Relaxed point defects in MgGeO3 (Pbca)

Each is one defect in a periodic cell, named by the atoms that it adds and removes. Nearby atoms may have rearranged, and its site needn't be the most stable one. Unless it was free, the lattice is the bulk crystal's, which may come from another functional.

Ge in place of one O atom (Ge33Mg32O95, charge -2), loosely relaxed in r2SCAN:
160
Lattice="-5.3437 0 8.9467 5.3437 0 8.9467 0 18.8519 0" pbc="T T T"
Ge 0.155 14.543 1.119
O 0.075 12.774 1.153
Mg 0.849 2.293 1.437
O 0.738 17.813 1.584
O 0.86 5.791 1.849
O -0.735 8.329 2.883
Mg -0.954 11.598 2.907
O 1.728 1.225 3.043
Ge 1.014 8.854 3.008
O 0.907 10.604 2.985
Mg -1.817 2.29 3.08
O -0.058 3.354 3.056
Ge -0.209 5.091 3.096
Ge 1.66 18.309 3.068
Ge 0.084 13.701 3.765
O 2.532 3.525 4.334
O 1.759 8.054 4.346
Mg -1.815 7.119 4.374
O 0.923 17.569 4.44
O -1.811 10.709 4.537
Mg 1.817 11.713 4.525
O -2.422 15.477 4.53
O -0.857 1.36 4.619
Mg 0.901 2.283 4.593
O -0.18 5.886 4.633
Mg -0.773 16.547 4.628
O 2.829 15.371 4.743
Ge -2.85 4.311 5.863
Ge 2.489 4.314 5.871
O -2.754 6.055 5.904
O 2.583 6.06 5.906
Mg 0.814 7.099 5.88
O -0.971 8.191 5.915
Ge -1.037 9.957 5.88
Mg -3.454 16.519 5.86
Ge -1.6 0.573 5.963
O 0.703 10.466 6.001
Ge 0.166 13.917 5.974
Mg 1.911 16.569 6.014
O -1.685 17.686 6.027
O -3.334 1.12 6.078
O 2.01 1.073 6.092
O 0.882 3.623 6.335
O 1.762 13.027 6.336
O -3.494 13.098 6.288
O 0.171 15.672 6.251
O -1.791 3.62 7.12
O 3.552 3.63 7.125
O -0.832 13.11 7.24
O 3.367 10.446 7.345
O -0.642 1.113 7.419
O -1.967 10.471 7.353
Ge -4.277 0.541 7.53
O -0.086 6.056 7.508
Mg -1.852 7.093 7.522
Mg 3.486 7.09 7.515
O -3.629 8.171 7.468
O 1.697 8.195 7.479
Ge -3.697 9.937 7.501
Ge 1.621 9.963 7.497
Ge 2.874 13.719 7.536
O -2.487 15.533 7.5
O -4.339 17.647 7.493
Ge 1.09 0.54 7.585
Ge -0.184 4.311 7.586
Ge -2.479 13.787 7.595
O 2.817 15.466 7.601
O 1.05 17.659 7.643
Mg -0.746 16.571 7.728
O -4.98 15.232 8.474
O -2.844 5.871 8.782
O 2.489 5.886 8.784
O 0.832 10.705 8.834
Mg 4.452 11.682 8.759
O -3.53 1.346 8.862
O 1.819 1.406 8.881
Mg -1.769 2.283 8.89
Mg 3.583 2.291 8.887
O -4.492 10.633 8.854
Mg -0.89 11.778 8.866
Mg -4.474 7.113 9.021
Mg 0.855 7.123 9.028
O 4.442 8.032 9.035
O -0.903 8.066 9.035
O 2.796 12.849 9.023
O 0.167 15.368 9.004
Mg -3.472 16.531 9.007
O 3.595 17.613 8.999
O -0.146 3.547 9.137
O 5.219 3.53 9.12
O -2.587 12.887 9.06
O -1.784 17.619 9.089
Mg 1.945 16.364 9.256
Ge -2.881 5.09 10.326
Ge 2.464 5.103 10.328
Ge 3.67 8.832 10.349
O 3.58 10.58 10.312
Mg 1.777 11.786 10.322
O -0.928 1.242 10.443
O 4.413 1.224 10.427
Mg 0.856 2.316 10.399
O -2.737 3.352 10.401
O 2.622 3.369 10.407
Ge -1.655 8.878 10.36
O -1.74 10.62 10.376
Mg -3.534 11.771 10.36
O 0.024 12.774 10.387
Ge -0.986 18.326 10.441
Ge 4.337 18.299 10.393
O -3.379 8.3 10.497
O 1.939 8.305 10.506
Ge 0.074 14.538 10.543
O -3.582 15.252 10.619
O 4.005 15.353 10.596
O 0.747 17.822 10.566
O 0.858 5.795 10.798
O 1.627 15.196 11.126
O -1.814 5.787 11.572
O 3.537 5.806 11.567
O -1.148 15.155 11.653
O -0.722 8.316 11.828
O 0.938 10.611 11.946
O 2.647 12.728 11.901
O -1.937 17.836 11.906
O 3.428 17.829 11.891
O 1.743 1.228 11.997
Mg -1.825 2.303 12.031
O -0.06 3.358 12.008
Ge -0.208 5.095 12.043
Ge 1.007 8.869 11.975
Mg -0.842 11.775 11.99
O -2.558 12.729 11.964
Ge 3.115 14.49 11.998
Ge 1.683 18.305 12.045
Ge -2.924 14.496 12.19
O 2.541 3.529 13.271
Mg -1.815 7.12 13.316
O 1.767 8.062 13.3
O 0.142 12.87 13.301
Mg -0.879 16.449 13.274
O 0.859 17.6 13.381
Mg 0.897 2.285 13.528
O -1.809 10.668 13.475
Mg 1.809 11.767 13.463
O -0.87 1.358 13.553
O -0.181 5.888 13.579
Mg 0.82 7.091 14.826
Ge -1.027 9.942 14.823
Ge 0.216 13.752 14.783
O 0.126 15.492 14.771
Ge -1.601 0.526 14.877
O -0.963 8.177 14.865
O -1.656 17.633 14.903
O 0.707 10.461 14.976
O 0.881 3.628 15.265
O -0.874 13.008 15.985
O -0.657 1.104 16.332
Ge -0.178 4.309 16.523
O -0.083 6.052 16.453
Mg -0.775 16.52 16.454

Ge in place of one O atom (Ge33Mg32O95, charge +3, atomic moments summing to 0.8 μB), loosely relaxed in r2SCAN:
160
Lattice="-5.3437 0 8.9467 5.3437 0 8.9467 0 18.8519 0" pbc="T T T"
Ge 0.207 14.473 1.285
Mg 0.801 2.348 1.398
O 0.134 12.741 1.506
O 0.656 17.762 1.564
O 0.869 5.811 1.836
O -0.875 15.23 2.5
O -0.701 8.404 2.931
Mg -0.847 11.559 2.915
O 1.67 1.219 3.003
O -0.108 3.363 3.029
Ge 1.608 18.327 3.02
Ge -0.201 5.11 3.077
Ge 1.043 8.896 3.081
O 0.978 10.685 3.119
Mg -0.96 16.809 4.198
O 2.489 3.506 4.31
O 0.852 17.482 4.338
Mg -1.798 7.098 4.388
O 1.822 8.141 4.414
O -0.906 1.275 4.519
Mg 0.831 2.323 4.544
O -0.142 5.911 4.61
O -1.652 10.91 4.618
O -2.234 15.127 4.62
Mg 1.941 11.642 4.703
Ge -0.65 13.912 5.036
Ge -2.887 4.314 5.841
Ge 2.457 4.307 5.842
Mg 1.832 16.576 5.84
Ge -1.69 0.572 5.878
O 2.599 6.049 5.898
O -2.736 6.056 5.903
Mg 0.843 7.081 5.883
O -0.942 8.217 5.915
Ge -0.966 9.962 5.902
Mg -3.529 16.572 5.909
O -1.748 17.631 5.854
O -3.428 1.033 6.013
O 1.929 1.018 6.011
O 0.764 10.503 6.046
O 0.114 15.344 6.074
O -3.476 13.075 6.241
O 0.854 3.601 6.314
O 1.851 13.06 6.316
O -0.948 13.21 6.862
O -1.813 3.596 7.073
O 3.529 3.6 7.077
O -0.748 1.007 7.364
O -1.911 10.514 7.363
O 3.423 10.483 7.363
Ge 0.623 14.131 7.401
Ge -4.351 0.549 7.507
Ge 1.003 0.537 7.493
Ge -0.217 4.316 7.549
O -0.078 6.06 7.5
Mg -1.829 7.089 7.536
Mg 3.515 7.062 7.526
O -3.599 8.188 7.498
O 1.729 8.183 7.496
Ge -3.635 9.933 7.524
Ge 1.693 9.927 7.513
Ge 3.092 13.637 7.519
O 2.654 15.38 7.529
O -2.615 15.51 7.497
Mg -0.943 16.724 7.507
O -4.407 17.628 7.477
O 0.925 17.603 7.475
Ge -2.565 13.765 7.599
O -3.58 1.308 8.845
O 1.765 1.277 8.848
Mg -1.846 2.336 8.846
Mg 3.496 2.337 8.832
O -2.8 5.907 8.803
O 2.518 5.891 8.784
O 0.927 10.789 8.8
Mg 4.555 11.586 8.847
O 0.023 15.342 8.811
O -4.353 10.757 8.863
Mg -0.893 11.563 8.891
Mg -4.465 7.082 9.028
Mg 0.86 7.087 9.03
O -0.872 8.138 9.042
O 4.489 8.083 9.024
Mg -3.592 16.584 9.043
O -1.849 17.543 9.05
O 3.563 17.489 8.99
O -0.184 3.515 9.082
O 5.154 3.524 9.092
O -2.427 12.936 9.102
O 3.033 12.93 9.104
Mg 1.788 16.658 9.066
Mg 0.795 2.344 10.346
Ge -2.867 5.107 10.335
Ge 2.469 5.103 10.322
Mg 1.891 11.694 10.301
O 0.108 12.771 10.322
Ge 4.291 18.35 10.298
O -0.995 1.242 10.391
O 4.351 1.236 10.366
O -2.776 3.362 10.375
O 2.563 3.356 10.368
Ge 3.706 8.799 10.37
Ge -1.639 8.85 10.411
O 3.646 10.572 10.351
Mg -3.451 11.711 10.418
Ge 0.139 14.5 10.401
Ge -1.087 18.354 10.369
O 1.965 8.329 10.503
O -3.388 8.394 10.54
O -1.695 10.627 10.459
O 0.641 17.778 10.492
O -3.558 15.19 10.741
O 0.859 5.798 10.778
O 1.741 15.244 10.781
O -1.808 5.81 11.585
O 3.539 5.821 11.559
O -0.928 15.236 11.567
O 3.309 17.774 11.734
O -2.008 17.779 11.832
O -0.692 8.354 11.875
O 1.014 10.629 11.93
O 2.816 12.755 11.918
Ge 2.895 14.488 11.879
Ge 1.588 18.34 11.948
O 1.671 1.227 11.954
Mg -1.87 2.333 11.997
Mg 3.47 2.343 11.982
O -0.107 3.358 11.981
Ge -0.199 5.104 12.033
Ge 1.046 8.858 11.98
Mg -0.787 11.703 12.005
O -2.644 12.794 12.077
Ge -2.536 14.543 12.055
O 0.275 12.997 13.127
O 0.942 17.401 13.247
O 2.491 3.514 13.253
Mg -1.793 7.092 13.34
O 1.829 8.149 13.342
Mg -0.895 16.586 13.299
O -0.895 1.268 13.486
Mg 0.825 2.329 13.501
O -1.665 10.766 13.542
Mg 1.831 11.647 13.485
O -0.128 5.902 13.565
O -2.54 15.361 13.569
Ge 0.268 13.747 14.682
Ge -1.666 0.534 14.84
Mg 0.852 7.082 14.83
O 0.087 15.477 14.8
O -0.927 8.176 14.884
Ge -0.951 9.919 14.865
O -1.723 17.613 14.867
O 0.773 10.488 15.006
O 0.859 3.599 15.26
O -0.709 12.953 15.944
O -0.746 1.044 16.321
O -0.061 6.048 16.446
Mg -0.841 16.541 16.433
Ge -0.212 4.309 16.497
O 0.155 15.234 17.629

Ge in place of one O atom (Ge33Mg32O95, charge -1, atomic moments summing to 0.6 μB), loosely relaxed in r2SCAN:
160
Lattice="-5.3437 0 8.9467 5.3437 0 8.9467 0 18.8519 0" pbc="T T T"
Ge 0.175 14.527 1.106
O 0.068 12.756 1.246
Mg 0.848 2.3 1.433
O 0.739 17.802 1.577
O 0.861 5.798 1.854
O -0.74 8.362 2.898
Mg -0.979 11.617 2.887
O 1.727 1.226 3.038
Ge 0.999 8.891 3.042
O 0.89 10.655 3.047
Mg -1.818 2.298 3.078
O -0.062 3.358 3.055
Ge -0.21 5.096 3.096
Ge 1.67 18.314 3.051
Ge 0.095 13.834 3.763
O 2.53 3.522 4.333
Mg -1.821 7.115 4.378
O 1.761 8.093 4.369
O 0.937 17.548 4.413
O -2.366 15.436 4.506
O -0.857 1.345 4.611
Mg 0.896 2.289 4.589
O -0.179 5.9 4.628
O -1.768 10.787 4.562
Mg 1.887 11.67 4.604
Mg -0.804 16.638 4.577
Ge -2.853 4.313 5.863
Ge 2.486 4.314 5.868
O -2.754 6.058 5.908
O 2.578 6.061 5.904
Mg 0.811 7.098 5.885
O -0.974 8.205 5.915
Ge -1.034 9.965 5.891
Mg -3.443 16.509 5.851
Ge -1.61 0.583 5.963
O 0.707 10.483 6.017
Ge 0.201 13.845 6.023
Mg 1.91 16.561 5.984
O -1.691 17.687 6.017
O -3.344 1.113 6.076
O 2.005 1.064 6.082
O 0.158 15.619 6.167
O 0.878 3.625 6.332
O -3.49 13.093 6.283
O 1.801 12.995 6.358
O -1.793 3.619 7.117
O 3.549 3.628 7.121
O 3.366 10.455 7.346
O -0.838 13.082 7.258
O -0.648 1.102 7.418
O -1.969 10.475 7.363
Ge -4.283 0.538 7.53
O -0.093 6.061 7.51
Mg -1.857 7.092 7.53
Mg 3.483 7.078 7.522
O -3.634 8.173 7.484
O 1.693 8.193 7.486
Ge -3.695 9.933 7.518
Ge 1.625 9.955 7.509
O -2.488 15.52 7.482
O -4.338 17.639 7.485
Ge 1.085 0.533 7.571
Ge -0.187 4.315 7.583
Ge 2.9 13.72 7.563
Ge -2.487 13.776 7.598
O 2.813 15.464 7.59
O 1.038 17.643 7.601
Mg -0.751 16.562 7.676
O -4.985 15.211 8.465
O -2.845 5.883 8.793
O 2.482 5.887 8.786
O 0.831 10.708 8.837
Mg 4.457 11.666 8.778
O -3.53 1.332 8.865
O 1.817 1.378 8.88
Mg -1.775 2.292 8.887
Mg 3.575 2.293 8.882
O -4.484 10.651 8.868
Mg -0.905 11.751 8.874
O 0.167 15.344 8.944
Mg -4.483 7.108 9.036
Mg 0.843 7.115 9.037
O 4.438 8.04 9.038
O -0.915 8.076 9.048
Mg -3.469 16.539 8.994
O 3.597 17.586 9.003
O -0.145 3.546 9.131
O 5.215 3.525 9.117
O -2.599 12.894 9.075
O 2.815 12.861 9.055
O -1.767 17.595 9.072
Mg 1.912 16.407 9.21
Ge -2.882 5.092 10.332
Ge 2.461 5.102 10.33
O 3.573 10.579 10.315
Mg 1.765 11.765 10.319
O -0.931 1.241 10.434
O 4.412 1.221 10.422
Mg 0.853 2.32 10.389
O -2.739 3.354 10.398
O 2.618 3.367 10.403
Ge 3.662 8.828 10.354
Ge -1.665 8.878 10.379
O -1.745 10.626 10.399
Mg -3.527 11.748 10.372
O 0.011 12.77 10.385
Ge -0.986 18.33 10.419
Ge 4.341 18.303 10.382
O -3.404 8.349 10.525
O 1.932 8.309 10.513
Ge 0.062 14.533 10.488
O 0.747 17.819 10.549
O -3.569 15.237 10.605
O 4.044 15.334 10.642
O 0.857 5.797 10.804
O 1.609 15.214 11.076
O -1.815 5.793 11.577
O 3.537 5.814 11.564
O -1.134 15.153 11.627
O -0.727 8.323 11.842
O 2.638 12.731 11.896
Ge 3.043 14.488 11.95
O -1.932 17.824 11.884
O 3.431 17.821 11.881
O 1.742 1.229 11.992
Mg -1.825 2.307 12.028
O -0.063 3.358 12.005
Ge -0.21 5.096 12.047
Ge 1.003 8.868 11.983
O 0.943 10.615 11.951
Mg -0.847 11.771 11.998
O -2.609 12.726 12.011
Ge 1.685 18.312 12.026
Ge -2.868 14.517 12.17
O 2.54 3.529 13.271
Mg -1.822 7.117 13.322
O 1.772 8.084 13.316
O 0.137 12.876 13.301
Mg -0.863 16.467 13.271
O 0.889 17.567 13.357
O -0.867 1.346 13.544
Mg 0.892 2.293 13.526
O -1.771 10.658 13.483
Mg 1.8 11.757 13.475
O -0.179 5.893 13.581
O -2.487 15.36 13.683
Mg 0.82 7.084 14.834
Ge -1.011 9.927 14.841
Ge 0.217 13.747 14.788
O 0.139 15.487 14.764
Ge -1.604 0.527 14.872
O -0.961 8.169 14.878
O -1.655 17.629 14.89
O 0.714 10.467 14.995
O 0.878 3.627 15.264
O -0.853 13.008 16.013
O -0.665 1.089 16.334
Mg -0.773 16.527 16.441
Ge -0.181 4.308 16.522
O -0.084 6.051 16.46
